Relaxed crystal structures

KGeCl2F (P21/m), relaxed in r2SCAN+rVV10:
{"group": "P2_1/m", "cell": {"a": 5.077, "b": 7.337, "c": 7.624, "beta": 108.47}, "sites": [["K", "2e", 0.1617, 0.25, 0.3145], ["Ge", "2e", 0.5056, 0.25, 0.9141], ["Cl", "4f", 0.3409, 0.0148, 0.692], ["F", "2e", 0.1895, 0.25, 0.976]]}

GeH3F (Cmc21), relaxed in r2SCAN+rVV10:
{"group": "Cmc2_1", "cell": {"a": 7.84, "b": 4.476, "c": 7.314}, "sites": [["Ge", "4a", 0, 0.0201, 0.213], ["F", "4a", 0, 0.226, -0.0047], ["H", "4a", 0, 0.2891, 0.338], ["H", "8b", 0.1641, 0.8475, 0.1881]]}

Tl2GeF6 (P-3m1), relaxed in r2SCAN+rVV10:
{"group": "P-3m1", "cell": {"a": 5.798, "c": 4.731}, "sites": [["Ge", "1a", 0, 0, 0], ["Tl", "2d", "1/3", "2/3", 0.6987], ["F", "6i", 0.1488, 0.8512, 0.2151]]}

Cs2GeCl2F4 (I4/mmm), relaxed in r2SCAN+rVV10:
{"group": "I4/mmm", "cell": {"a": 6.93, "c": 8.147}, "sites": [["Ge", "2a", 0, 0, 0], ["Cs", "4d", 0, 0.5, 0.25], ["Cl", "4e", 0, 0, 0.2814], ["F", "8h", 0.1847, 0.1847, 0]]}

CsGe2F7 (P2), relaxed in r2SCAN+rVV10:
{"group": "P2", "cell": {"a": 4.569, "b": 5.707, "c": 7.413, "beta": 110.15}, "sites": [["Cs", "1b", 0, 0.455, 0.5], ["Ge", "2e", 0.2243, -0.0283, 0.1485], ["F", "1c", 0.5, 0.0394, 0], ["F", "2e", 0.0251, 0.9281, 0.3137], ["F", "2e", 0.3962, 0.2238, 0.2716], ["F", "2e", 0.4289, 0.7116, 0.2153]]}

Cs2GeBr2F4 (I4/mmm), relaxed in r2SCAN+rVV10:
{"group": "I4/mmm", "cell": {"a": 7.096, "c": 8.388}, "sites": [["Ge", "2a", 0, 0, 0], ["Cs", "4d", 0, 0.5, 0.25], ["Br", "4e", 0, 0, 0.293], ["F", "8h", 0.1805, 0.1805, 0]]}

Cs2GeBr2F4 (I4/mmm), relaxed in PBEsol:
{"group": "I4/mmm", "cell": {"a": 7.13, "c": 8.608}, "sites": [["Ge", "2a", 0, 0, 0], ["Cs", "4d", 0, 0.5, 0.25], ["Br", "4e", 0, 0, 0.2863], ["F", "8h", 0.1808, 0.1808, 0]]}
